Relaxed structures from a DFT study of interstitial H at the Si core of the basal 90° Shockley partial in SiC (P63mc)

They can include metastable forms and reference structures, such as a clean host or a free molecule. Learned potentials proposed many of the starting structures, and made any amorphous part.

The defect in the dipole's cell (C448HSi448, charge -2, net moment 1 μB), relaxed in r2SCAN:
897
Lattice="19.5304 -20.1947 -1.4829 17.7455 20.1947 1.5496 0 0 12.3107" pbc="T T T"
C 7.013 -2.982 -0.083
Si 5.335 -2.255 -0.1
C 19.111 -17.969 -0.019
Si 20.904 -17.345 -0.025
C 15.698 -15.421 0.001
C 20.989 -15.45 -0.003
Si 17.466 -14.801 0.003
Si 22.779 -14.825 0
C 17.505 -12.906 0.02
C 22.818 -12.92 0.024
Si 15.739 -12.277 0.022
Si 21.044 -12.284 0.024
Si 26.391 -12.309 0.046
C 10.43 -10.421 0.027
C 15.739 -10.395 0.036
C 21.055 -10.389 0.04
Si 13.964 -9.782 0.037
Si 19.274 -9.758 0.042
Si 24.622 -9.741 0.047
C 8.649 -7.956 0.006
Si 10.421 -7.362 0.039
C 31.815 -5.313 0.039
Si 6.936 -4.856 -0.031
Si 28.185 -4.562 0.036
C 33.74 -2.809 0.011
C 28.181 -2.619 -0.003
Si 31.961 -2.141 0.011
C 26.401 -10.394 0.05
C 13.942 -7.902 0.052
C 19.251 -7.862 0.058
C 24.618 -7.828 0.058
C 29.975 -7.822 0.054
Si 15.697 -7.26 0.06
Si 21.024 -7.226 0.061
Si 26.402 -7.165 0.06
C 10.412 -5.511 0.062
C 15.643 -5.375 0.081
C 20.967 -5.337 0.076
C 26.386 -5.253 0.068
Si 12.139 -4.822 0.083
Si 17.392 -4.727 0.083
Si 22.74 -4.684 0.079
C 12.083 -2.935 0.129
C 17.273 -2.835 0.102
C 22.613 -2.796 0.097
Si 15.48 -2.219 0.116
Si 20.791 -2.183 0.096
Si 26.225 -2.024 0.119
C 15.247 -0.334 0.142
C 20.552 -0.301 0.107
Si 18.759 0.322 0.109
Si 23.998 0.373 0.119
Si 10.32 -2.41 0.155
C 25.731 -0.196 0.161
Si 13.425 0.278 0.192
C 9.896 -0.576 0.452
C 8.309 -0.56 1.102
Si 7.891 -2.394 1.443
C 2.937 -0.319 1.421
C 29.627 -0.161 1.431
Si 4.761 0.292 1.371
C 4.942 2.184 1.435
Si 6.779 2.769 1.44
Si 18.248 -17.333 1.523
C 23.661 -15.47 1.535
C 18.335 -15.439 1.539
Si 14.839 -14.775 1.543
Si 20.114 -14.811 1.539
Si 7.768 -7.356 1.539
C 7.781 -5.498 1.522
C 4.441 -2.877 1.452
Si 2.716 -2.215 1.458
Si 34.671 -2.182 1.544
Si 29.154 -2.007 1.539
C 34.893 -0.29 1.52
Si 36.688 0.333 1.52
Si 31.403 0.392 1.495
C 31.598 2.284 1.53
Si 33.363 2.882 1.535
Si 28.171 2.992 1.55
C 6.823 4.677 1.495
Si 10.431 10.446 1.545
C 15.802 12.31 1.535
C 21.102 12.281 1.536
Si 17.586 12.932 1.531
Si 22.873 12.882 1.536
Si 12.242 12.983 1.534
C 17.648 14.824 1.513
C 22.911 14.761 1.514
Si 14.098 15.491 1.514
Si 19.437 15.451 1.506
C 19.56 17.348 1.477
Si 17.814 17.996 1.482
C 14.864 -12.89 1.559
C 20.156 -12.912 1.559
C 25.491 -12.943 1.577
Si 13.093 -12.278 1.56
Si 18.386 -12.282 1.561
Si 23.715 -12.291 1.568
C 13.09 -10.408 1.572
C 18.391 -10.393 1.577
C 23.728 -10.387 1.582
Si 11.314 -9.813 1.569
Si 16.615 -9.765 1.579
Si 21.945 -9.75 1.582
Si 27.293 -9.738 1.593
C 11.303 -7.949 1.578
C 16.589 -7.875 1.596
C 21.929 -7.849 1.597
C 27.298 -7.815 1.597
Si 13.054 -7.301 1.593
Si 18.353 -7.241 1.599
Si 23.71 -7.201 1.6
Si 29.081 -7.158 1.591
C 13.018 -5.426 1.618
C 18.294 -5.354 1.617
C 23.666 -5.308 1.613
C 29.094 -5.233 1.583
Si 9.543 -4.921 1.602
Si 14.752 -4.753 1.625
Si 20.055 -4.71 1.619
Si 25.45 -4.629 1.613
Si 30.92 -4.64 1.574
C 19.928 -2.819 1.635
C 25.341 -2.743 1.636
C 30.99 -2.744 1.554
Si 18.124 -2.2 1.641
Si 23.487 -2.145 1.637
H 27.369 -1.009 1.583
Si 21.402 0.337 1.648
C 10.509 2.085 1.647
C 15.933 2.202 1.641
C 21.239 2.231 1.625
C 26.452 2.326 1.612
Si 12.303 2.77 1.643
Si 17.699 2.837 1.627
Si 22.986 2.872 1.621
C 12.236 4.673 1.601
C 17.612 4.727 1.602
C 22.919 4.76 1.598
C 28.182 4.857 1.556
Si 8.628 5.29 1.561
Si 14.021 5.333 1.599
Si 19.381 5.363 1.597
Si 24.671 5.412 1.589
Si 29.949 5.441 1.556
C 8.638 7.222 1.555
C 13.992 7.241 1.576
C 19.339 7.257 1.578
C 24.644 7.291 1.576
C 29.956 7.317 1.569
Si 12.205 7.868 1.569
Si 17.56 7.879 1.575
Si 22.873 7.885 1.575
Si 28.18 7.91 1.57
C 12.208 9.78 1.552
C 17.552 9.771 1.557
C 22.858 9.762 1.561
Si 15.778 10.409 1.552
Si 21.092 10.392 1.555
Si 26.399 10.372 1.567
C 9.558 -3.09 1.665
C 14.649 -2.86 1.654
Si 12.867 -2.261 1.677
C 17.907 -0.316 1.652
C 23.18 -0.275 1.663
Si 16.101 0.308 1.671
C 12.573 -0.378 1.759
Si 26.647 0.391 1.768
Si 10.704 0.185 1.89
Si 7.493 0.206 2.75
C 5.623 -0.361 2.88
Si 6.936 -4.856 3.046
C 7.013 -2.982 2.995
Si 5.335 -2.255 2.978
C 32.255 -0.258 3.035
Si 2.077 0.321 2.97
Si 28.816 0.569 2.981
C 7.687 2.105 2.97
C 2.247 2.213 2.991
Si 4.058 2.827 2.982
Si 5.933 5.335 3.036
C 20.292 14.806 3.049
Si 22.072 15.419 3.044
Si 16.779 15.467 3.048
C 16.902 17.363 3.026
C 19.112 -17.969 3.059
Si 20.905 -17.345 3.053
C 15.698 -15.422 3.08
C 20.989 -15.45 3.074
Si 17.466 -14.801 3.081
Si 22.779 -14.825 3.078
C 17.504 -12.906 3.098
C 22.819 -12.92 3.102
Si 15.739 -12.277 3.1
Si 21.045 -12.284 3.101
Si 26.391 -12.309 3.123
C 10.43 -10.42 3.105
C 15.739 -10.396 3.115
C 21.055 -10.389 3.118
C 26.401 -10.394 3.128
Si 13.964 -9.782 3.115
Si 19.274 -9.758 3.119
Si 24.622 -9.741 3.125
C 8.649 -7.956 3.084
C 13.942 -7.902 3.13
C 19.251 -7.862 3.135
C 24.618 -7.828 3.136
C 29.975 -7.822 3.131
Si 10.421 -7.362 3.116
Si 15.697 -7.26 3.137
Si 21.024 -7.226 3.138
Si 26.402 -7.165 3.138
C 10.412 -5.511 3.139
C 26.386 -5.253 3.147
C 31.815 -5.313 3.113
Si 28.187 -4.563 3.129
C 33.742 -2.809 3.087
C 28.183 -2.62 3.128
Si 31.964 -2.141 3.078
Si 34.04 0.349 3.056
C 34.215 2.242 3.072
C 29.034 2.424 3.083
Si 9.545 2.694 3.138
Si 25.589 2.924 3.139
Si 30.777 2.948 3.077
C 9.529 4.628 3.118
C 14.934 4.711 3.143
C 20.273 4.738 3.139
C 25.552 4.808 3.123
C 30.825 4.826 3.092
Si 11.321 5.299 3.131
Si 16.71 5.353 3.137
Si 22.034 5.376 3.134
Si 27.304 5.449 3.1
C 11.312 7.222 3.109
C 16.671 7.252 3.116
C 21.995 7.265 3.117
C 27.296 7.319 3.107
Si 9.532 7.871 3.094
Si 14.886 7.875 3.112
Si 20.222 7.88 3.114
Si 25.522 7.9 3.112
C 9.539 9.791 3.083
C 14.883 9.773 3.094
C 20.209 9.766 3.097
C 25.512 9.767 3.106
Si 13.106 10.421 3.088
Si 18.44 10.403 3.092
Si 23.74 10.379 3.098
C 13.129 12.33 3.074
C 18.46 12.299 3.073
C 23.741 12.255 3.08
Si 14.92 12.948 3.071
Si 20.236 12.916 3.071
C 14.979 14.842 3.054
C 15.643 -5.376 3.159
C 20.967 -5.337 3.154
Si 12.139 -4.822 3.161
Si 17.392 -4.727 3.16
Si 22.741 -4.685 3.156
C 12.083 -2.935 3.206
C 17.273 -2.835 3.179
C 22.615 -2.796 3.174
Si 10.32 -2.41 3.233
Si 15.48 -2.219 3.194
Si 20.792 -2.183 3.175
Si 26.226 -2.049 3.164
C 15.247 -0.334 3.22
C 20.554 -0.302 3.187
Si 18.76 0.322 3.188
Si 24.022 0.36 3.213
C 13.242 2.171 3.194
C 18.598 2.216 3.169
C 23.86 2.257 3.16
Si 15.017 2.818 3.176
Si 20.355 2.849 3.161
C 25.769 -0.23 3.302
Si 13.424 0.278 3.27
C 9.896 -0.576 3.529
C 8.309 -0.56 4.179
Si 4.761 0.292 4.448
C 4.441 -2.877 4.529
Si 7.891 -2.394 4.52
Si 2.716 -2.215 4.535
C 2.937 -0.319 4.499
C 29.669 -0.188 4.511
C 4.942 2.184 4.512
Si 6.779 2.769 4.518
C 18.016 19.892 4.539
Si 18.249 -17.333 4.601
C 23.661 -15.47 4.613
C 18.336 -15.44 4.617
Si 14.835 -14.78 4.621
Si 20.114 -14.811 4.617
C 14.861 -12.893 4.636
C 20.156 -12.912 4.637
Si 13.093 -12.277 4.638
Si 18.386 -12.282 4.639
Si 23.715 -12.291 4.646
Si 11.314 -9.813 4.647
Si 7.768 -7.356 4.617
C 7.781 -5.498 4.6
C 31.013 -2.759 4.634
Si 34.672 -2.183 4.62
Si 29.217 -2.035 4.618
C 34.893 -0.29 4.597
Si 36.688 0.333 4.597
Si 31.426 0.384 4.572
C 31.602 2.279 4.611
Si 33.365 2.881 4.615
Si 28.173 3.013 4.626
C 6.823 4.677 4.573
C 28.182 4.87 4.637
Si 8.628 5.29 4.638
Si 29.951 5.445 4.633
C 8.638 7.222 4.632
C 29.958 7.319 4.647
Si 12.205 7.868 4.646
Si 28.18 7.911 4.647
C 12.208 9.78 4.629
C 17.552 9.771 4.634
C 22.858 9.762 4.639
Si 10.431 10.446 4.622
Si 15.778 10.409 4.629
Si 21.092 10.392 4.633
Si 26.399 10.372 4.644
C 15.802 12.31 4.612
C 21.102 12.281 4.613
Si 17.586 12.932 4.609
Si 22.873 12.883 4.614
Si 12.242 12.983 4.61
C 17.648 14.824 4.59
C 22.91 14.761 4.591
Si 14.099 15.491 4.59
Si 19.437 15.451 4.583
C 19.56 17.348 4.554
Si 17.814 17.996 4.559
C 25.491 -12.943 4.655
C 13.09 -10.407 4.65
C 18.391 -10.393 4.655
C 23.728 -10.387 4.66
Si 16.615 -9.765 4.657
Si 21.945 -9.751 4.66
Si 27.293 -9.739 4.67
C 11.303 -7.948 4.656
C 16.589 -7.875 4.674
C 21.929 -7.849 4.674
C 27.299 -7.816 4.675
Si 13.054 -7.301 4.671
Si 18.353 -7.241 4.677
Si 23.709 -7.202 4.677
Si 29.083 -7.162 4.671
C 13.018 -5.426 4.695
C 18.293 -5.355 4.695
C 23.665 -5.309 4.691
C 29.099 -5.24 4.666
Si 9.543 -4.921 4.68
Si 14.752 -4.753 4.702
Si 20.055 -4.711 4.696
Si 30.928 -4.652 4.653
Si 25.448 -4.632 4.693
C 9.558 -3.09 4.743
C 14.649 -2.86 4.731
C 19.928 -2.82 4.712
C 25.347 -2.747 4.714
Si 18.124 -2.2 4.718
Si 23.49 -2.149 4.714
C 17.907 -0.316 4.73
C 23.184 -0.278 4.747
Si 16.101 0.308 4.749
Si 21.405 0.336 4.727
C 10.509 2.085 4.725
C 15.933 2.202 4.719
C 21.242 2.23 4.702
C 26.439 2.379 4.692
Si 12.303 2.77 4.721
Si 17.699 2.837 4.705
Si 22.991 2.868 4.695
C 12.236 4.673 4.679
C 17.612 4.727 4.68
C 22.92 4.758 4.674
Si 14.021 5.333 4.676
Si 19.381 5.363 4.674
Si 24.672 5.411 4.661
C 13.992 7.241 4.654
C 19.339 7.257 4.655
C 24.645 7.291 4.652
Si 17.56 7.879 4.652
Si 22.873 7.885 4.652
Si 12.867 -2.261 4.755
C 12.573 -0.378 4.836
Si 26.64 0.515 4.833
Si 10.704 0.185 4.967
Si 7.493 0.206 5.827
C 5.622 -0.361 5.958
Si 2.077 0.321 6.048
Si 28.811 0.532 6.008
C 7.687 2.105 6.047
C 19.112 -17.969 6.137
Si 20.905 -17.345 6.131
Si 6.936 -4.856 6.124
C 7.013 -2.982 6.072
Si 5.335 -2.255 6.055
C 32.264 -0.261 6.117
Si 34.045 0.348 6.137
C 2.247 2.213 6.069
Si 4.058 2.827 6.06
Si 5.933 5.335 6.114
Si 14.921 12.948 6.148
Si 20.236 12.916 6.148
C 14.98 14.841 6.131
C 20.292 14.806 6.126
Si 22.072 15.42 6.122
Si 16.78 15.467 6.126
C 16.902 17.363 6.104
C 20.99 -15.45 6.152
C 15.696 -15.424 6.157
Si 17.465 -14.803 6.158
Si 22.779 -14.825 6.156
C 17.504 -12.907 6.175
C 22.819 -12.92 6.18
Si 15.738 -12.278 6.177
Si 21.044 -12.284 6.179
Si 26.391 -12.309 6.201
C 10.43 -10.42 6.183
C 15.738 -10.397 6.192
C 21.055 -10.39 6.195
C 26.401 -10.394 6.206
Si 13.964 -9.782 6.193
Si 19.274 -9.758 6.197
Si 24.622 -9.741 6.202
C 8.649 -7.956 6.162
C 13.942 -7.902 6.208
C 19.251 -7.863 6.213
C 24.618 -7.828 6.214
C 29.976 -7.825 6.21
Si 10.421 -7.362 6.194
Si 15.697 -7.26 6.215
Si 21.024 -7.227 6.216
Si 26.403 -7.166 6.216
C 10.412 -5.511 6.217
C 15.643 -5.376 6.237
C 20.967 -5.338 6.231
C 26.386 -5.253 6.226
C 31.819 -5.317 6.193
Si 12.139 -4.822 6.238
Si 17.392 -4.727 6.238
Si 22.739 -4.686 6.234
Si 28.184 -4.559 6.199
C 33.748 -2.812 6.167
C 28.175 -2.593 6.181
Si 31.975 -2.144 6.161
C 18.599 2.216 6.246
C 34.217 2.241 6.151
C 23.862 2.257 6.239
C 29.014 2.396 6.151
Si 9.545 2.694 6.216
Si 20.356 2.849 6.238
Si 25.577 2.95 6.227
Si 30.767 2.935 6.152
C 9.529 4.627 6.195
C 14.934 4.711 6.22
C 20.274 4.738 6.216
C 25.548 4.823 6.205
C 30.818 4.816 6.169
Si 11.321 5.299 6.208
Si 16.71 5.353 6.215
Si 22.035 5.376 6.21
Si 27.303 5.456 6.18
C 11.312 7.222 6.187
C 16.671 7.252 6.194
C 21.996 7.265 6.194
C 27.296 7.323 6.186
Si 9.532 7.871 6.172
Si 14.886 7.874 6.19
Si 20.222 7.88 6.191
Si 25.521 7.901 6.189
C 9.539 9.791 6.161
C 14.883 9.773 6.171
C 20.209 9.766 6.174
C 25.512 9.767 6.183
Si 13.106 10.421 6.166
Si 18.44 10.403 6.17
Si 23.74 10.379 6.175
C 13.129 12.33 6.151
C 18.46 12.299 6.151
C 23.741 12.255 6.158
C 12.083 -2.936 6.284
C 17.272 -2.835 6.257
C 22.614 -2.798 6.251
Si 10.32 -2.41 6.311
Si 15.48 -2.219 6.271
Si 20.792 -2.184 6.252
Si 26.212 -2.058 6.252
C 15.246 -0.334 6.297
C 20.554 -0.303 6.264
Si 13.424 0.278 6.347
Si 18.76 0.322 6.265
Si 24.033 0.361 6.289
C 13.242 2.171 6.272
Si 15.017 2.818 6.253
C 25.803 -0.219 6.353
C 9.896 -0.576 6.607
C 8.309 -0.56 7.257
Si 4.761 0.292 7.526
C 4.441 -2.877 7.607
Si 7.891 -2.394 7.598
Si 2.716 -2.215 7.613
C 2.937 -0.319 7.577
C 29.65 -0.19 7.575
Si 31.419 0.381 7.645
C 4.942 2.184 7.59
Si 6.779 2.769 7.596
C 19.56 17.348 7.632
Si 17.815 17.996 7.637
C 18.016 19.892 7.617
Si 18.248 -17.334 7.678
C 23.661 -15.47 7.691
C 18.335 -15.44 7.694
Si 14.834 -14.781 7.699
Si 20.113 -14.812 7.695
C 14.861 -12.894 7.714
C 20.155 -12.912 7.714
C 25.491 -12.943 7.733
Si 13.092 -12.278 7.715
Si 18.385 -12.283 7.717
Si 23.715 -12.291 7.724
C 13.09 -10.408 7.728
C 18.391 -10.393 7.733
C 23.728 -10.387 7.738
Si 11.314 -9.813 7.725
Si 16.615 -9.765 7.734
Si 21.945 -9.751 7.738
Si 27.293 -9.739 7.748
C 11.303 -7.948 7.734
Si 7.768 -7.356 7.694
Si 13.054 -7.301 7.749
Si 29.082 -7.161 7.747
C 7.781 -5.498 7.678
C 29.097 -5.232 7.739
Si 30.928 -4.652 7.729
C 31.009 -2.758 7.708
Si 34.675 -2.184 7.7
Si 29.211 -2.033 7.692
C 34.896 -0.291 7.677
Si 36.69 0.333 7.676
C 31.597 2.275 7.685
Si 33.363 2.879 7.691
Si 28.167 3.005 7.7
C 6.823 4.677 7.651
C 28.181 4.865 7.712
Si 8.628 5.29 7.716
Si 24.669 5.418 7.743
Si 29.949 5.442 7.711
C 8.638 7.221 7.71
C 13.992 7.24 7.731
C 19.339 7.258 7.733
C 24.643 7.295 7.731
C 29.957 7.318 7.724
Si 12.205 7.868 7.724
Si 17.56 7.879 7.73
Si 22.872 7.887 7.73
Si 28.18 7.913 7.726
C 12.208 9.779 7.707
C 17.552 9.771 7.712
C 22.858 9.763 7.716
Si 10.431 10.444 7.7
Si 15.778 10.409 7.707
Si 21.091 10.393 7.71
Si 26.398 10.372 7.722
C 15.802 12.31 7.689
C 21.101 12.281 7.691
Si 17.586 12.932 7.686
Si 22.873 12.883 7.692
Si 12.244 12.98 7.689
C 17.648 14.824 7.667
C 22.91 14.761 7.669
Si 14.102 15.489 7.669
Si 19.437 15.451 7.661
C 16.589 -7.875 7.751
C 21.929 -7.849 7.752
C 27.299 -7.815 7.753
Si 18.353 -7.241 7.755
Si 23.709 -7.202 7.755
C 13.018 -5.426 7.773
C 18.293 -5.355 7.773
C 23.665 -5.308 7.769
Si 9.543 -4.921 7.757
Si 14.752 -4.753 7.78
Si 20.054 -4.711 7.774
Si 25.448 -4.634 7.771
C 9.558 -3.09 7.821
C 14.649 -2.86 7.809
C 19.927 -2.821 7.789
C 25.345 -2.744 7.793
Si 12.867 -2.261 7.832
Si 18.123 -2.201 7.796
Si 23.484 -2.149 7.793
C 17.904 -0.316 7.806
C 23.188 -0.278 7.82
Si 16.1 0.308 7.826
Si 21.405 0.336 7.802
C 10.509 2.085 7.802
C 15.933 2.202 7.796
C 21.242 2.23 7.779
C 26.428 2.387 7.77
Si 12.303 2.77 7.799
Si 17.699 2.837 7.782
Si 22.99 2.869 7.774
C 12.236 4.673 7.756
C 17.612 4.727 7.757
C 22.92 4.759 7.752
Si 14.021 5.333 7.754
Si 19.381 5.363 7.751
C 12.573 -0.378 7.914
Si 26.632 0.522 7.924
Si 10.704 0.185 8.045
Si 7.493 0.206 8.905
C 5.623 -0.361 9.036
Si 5.335 -2.255 9.133
Si 2.077 0.321 9.126
Si 28.805 0.533 9.085
C 7.687 2.105 9.125
C 2.247 2.213 9.147
Si 4.058 2.827 9.138
C 19.111 -17.969 9.214
Si 20.904 -17.345 9.208
C 20.989 -15.45 9.23
C 15.696 -15.423 9.234
Si 17.465 -14.802 9.236
Si 22.779 -14.825 9.233
C 8.649 -7.956 9.239
Si 6.936 -4.856 9.202
C 7.013 -2.982 9.15
C 33.746 -2.812 9.243
Si 31.972 -2.145 9.238
C 32.257 -0.262 9.193
Si 34.042 0.347 9.213
C 34.215 2.24 9.227
C 29.012 2.396 9.224
Si 30.765 2.934 9.227
C 30.817 4.816 9.246
Si 5.933 5.335 9.191
Si 9.532 7.87 9.25
C 9.539 9.79 9.239
C 14.884 9.773 9.249
Si 13.106 10.42 9.244
Si 18.44 10.403 9.247
C 13.13 12.329 9.23
C 18.459 12.299 9.228
C 23.741 12.255 9.235
Si 14.922 12.947 9.226
Si 20.236 12.916 9.226
C 14.981 14.841 9.21
C 20.292 14.806 9.204
Si 22.072 15.42 9.199
Si 16.781 15.466 9.204
C 16.904 17.362 9.182
C 17.504 -12.907 9.253
C 22.818 -12.92 9.257
Si 15.738 -12.278 9.255
Si 21.044 -12.284 9.257
Si 26.391 -12.309 9.279
C 10.43 -10.421 9.261
C 15.738 -10.397 9.27
C 21.055 -10.389 9.273
C 26.401 -10.394 9.284
Si 13.964 -9.783 9.27
Si 19.274 -9.758 9.275
Si 24.622 -9.741 9.28
C 13.942 -7.902 9.285
C 19.251 -7.863 9.291
C 24.618 -7.827 9.292
C 29.976 -7.825 9.286
Si 10.421 -7.362 9.272
Si 15.697 -7.26 9.293
Si 21.024 -7.226 9.294
Si 26.402 -7.165 9.294
C 10.412 -5.511 9.295
C 15.643 -5.376 9.314
C 20.966 -5.338 9.309
C 26.385 -5.251 9.303
C 31.818 -5.317 9.27
Si 12.139 -4.822 9.316
Si 17.392 -4.727 9.316
Si 22.739 -4.685 9.312
Si 28.183 -4.56 9.276
C 17.272 -2.835 9.335
C 22.612 -2.797 9.329
C 28.174 -2.593 9.253
Si 15.48 -2.219 9.349
Si 20.79 -2.184 9.329
Si 26.21 -2.058 9.338
C 20.549 -0.303 9.337
Si 18.758 0.322 9.34
C 13.242 2.171 9.35
C 18.598 2.216 9.323
C 23.859 2.259 9.318
Si 9.545 2.694 9.294
Si 15.017 2.818 9.331
Si 20.355 2.849 9.315
Si 25.573 2.954 9.308
C 9.529 4.627 9.273
C 14.934 4.711 9.298
C 20.273 4.738 9.293
C 25.546 4.825 9.284
Si 11.321 5.299 9.286
Si 16.71 5.353 9.292
Si 22.034 5.377 9.288
Si 27.303 5.455 9.257
C 11.312 7.222 9.265
C 16.671 7.252 9.271
C 21.996 7.266 9.271
C 27.296 7.322 9.263
Si 14.886 7.874 9.267
Si 20.222 7.88 9.269
Si 25.521 7.901 9.268
C 20.208 9.766 9.252
C 25.512 9.767 9.262
Si 23.74 10.379 9.253
C 12.083 -2.935 9.362
Si 10.32 -2.41 9.388
C 15.247 -0.334 9.375
C 25.8 -0.22 9.429
Si 13.424 0.278 9.425
Si 24.027 0.362 9.367
C 9.896 -0.576 9.684
C 8.309 -0.56 10.335
C 29.65 -0.192 10.648
Si 4.761 0.292 10.604
C 4.441 -2.877 10.685
Si 7.891 -2.394 10.676
Si 2.716 -2.215 10.691
C 2.937 -0.319 10.655
Si 31.418 0.382 10.723
C 4.942 2.184 10.668
Si 6.779 2.769 10.674
C 6.823 4.677 10.728
C 17.648 14.824 10.746
C 22.91 14.761 10.747
Si 14.101 15.489 10.746
Si 19.437 15.451 10.739
C 19.56 17.348 10.71
Si 17.814 17.996 10.716
C 18.016 19.892 10.695
Si 18.247 -17.334 10.756
C 23.661 -15.47 10.768
C 18.335 -15.44 10.771
Si 14.835 -14.779 10.777
Si 20.113 -14.811 10.772
C 14.861 -12.893 10.792
C 20.156 -12.912 10.792
C 25.491 -12.943 10.81
Si 13.092 -12.278 10.793
Si 18.386 -12.282 10.794
Si 23.715 -12.291 10.801
C 13.09 -10.408 10.806
C 18.391 -10.393 10.81
C 23.728 -10.387 10.815
Si 11.314 -9.813 10.802
Si 16.615 -9.765 10.812
Si 21.945 -9.75 10.815
Si 27.293 -9.739 10.826
C 11.303 -7.949 10.811
C 16.589 -7.875 10.829
C 21.929 -7.849 10.83
C 27.298 -7.816 10.83
Si 7.768 -7.356 10.772
Si 13.054 -7.302 10.826
Si 18.353 -7.241 10.832
Si 23.71 -7.201 10.833
Si 29.083 -7.162 10.822
C 7.781 -5.498 10.755
C 23.665 -5.307 10.847
C 29.099 -5.24 10.812
Si 9.543 -4.921 10.835
Si 30.927 -4.653 10.806
C 31.01 -2.759 10.783
Si 34.671 -2.183 10.779
Si 29.213 -2.041 10.767
C 34.891 -0.29 10.755
Si 36.687 0.333 10.754
C 31.596 2.276 10.761
C 26.432 2.386 10.845
Si 33.362 2.879 10.768
Si 28.168 3.008 10.776
C 12.237 4.673 10.834
C 17.612 4.727 10.835
C 22.918 4.761 10.829
C 28.182 4.866 10.788
Si 8.628 5.29 10.794
Si 14.021 5.333 10.832
Si 19.381 5.363 10.829
Si 24.67 5.415 10.825
Si 29.949 5.443 10.789
C 8.638 7.221 10.788
C 13.992 7.24 10.809
C 19.339 7.258 10.81
C 24.644 7.293 10.811
C 29.957 7.318 10.802
Si 12.205 7.868 10.802
Si 17.56 7.879 10.808
Si 22.872 7.886 10.808
Si 28.18 7.911 10.804
C 12.208 9.779 10.785
C 17.552 9.771 10.79
C 22.858 9.762 10.794
Si 10.431 10.444 10.777
Si 15.778 10.409 10.785
Si 21.091 10.393 10.788
Si 26.399 10.372 10.8
C 15.802 12.31 10.768
C 21.101 12.281 10.769
Si 17.586 12.932 10.764
Si 22.873 12.883 10.769
Si 12.244 12.98 10.766
C 13.018 -5.426 10.851
C 18.293 -5.354 10.85
Si 14.752 -4.753 10.858
Si 20.055 -4.71 10.852
Si 25.448 -4.627 10.851
C 9.558 -3.09 10.898
C 14.649 -2.86 10.887
C 19.928 -2.82 10.868
C 25.345 -2.739 10.877
Si 12.867 -2.261 10.91
Si 18.123 -2.2 10.873
Si 23.486 -2.146 10.871
C 17.906 -0.315 10.884
C 23.168 -0.276 10.887
Si 16.1 0.308 10.904
Si 21.396 0.336 10.874
C 10.509 2.085 10.88
C 15.932 2.202 10.874
C 21.239 2.231 10.856
Si 12.303 2.77 10.876
Si 17.698 2.837 10.86
Si 22.986 2.874 10.853
C 12.573 -0.378 10.992
Si 26.618 0.524 11.012
Si 10.704 0.185 11.123
Si 7.493 0.206 11.983
C 5.623 -0.361 12.113
Si 2.077 0.321 12.203
Si 28.816 0.541 12.151
C 7.687 2.105 12.203
C 2.247 2.213 12.224
Si 4.058 2.827 12.215
C 32.249 -0.257 12.274
Si 34.037 0.348 12.293
C 34.214 2.241 12.305
C 29.017 2.4 12.298
Si 30.768 2.938 12.305
C 30.819 4.818 12.324
Si 5.933 5.335 12.269
Si 27.303 5.449 12.337
C 11.312 7.222 12.342
C 16.671 7.252 12.349
C 21.995 7.265 12.35
C 27.296 7.319 12.341
Si 9.532 7.871 12.327
Si 14.886 7.874 12.345
Si 20.222 7.88 12.347
Si 25.522 7.9 12.346
C 9.539 9.791 12.316
C 14.883 9.773 12.327
C 20.209 9.766 12.33
C 25.512 9.767 12.339
Si 13.106 10.421 12.322
Si 18.44 10.403 12.325
Si 23.74 10.379 12.331
C 13.129 12.33 12.308
C 18.46 12.299 12.306
C 23.741 12.255 12.313
Si 14.921 12.948 12.304
Si 20.236 12.916 12.304
C 14.979 14.842 12.288
C 20.292 14.806 12.282
Si 22.072 15.419 12.277
Si 16.779 15.467 12.282
C 16.902 17.363 12.26
C 13.242 2.171 12.427
C 18.597 2.216 12.401
C 23.852 2.267 12.395
Si 9.545 2.694 12.371
Si 15.017 2.818 12.409
Si 20.354 2.849 12.394
Si 25.583 2.931 12.396
C 9.529 4.628 12.351
C 14.934 4.711 12.376
C 20.273 4.738 12.372
C 25.549 4.813 12.365
Si 11.321 5.299 12.364
Si 16.71 5.353 12.37
Si 22.033 5.376 12.367
C 18.016 19.892 13.772
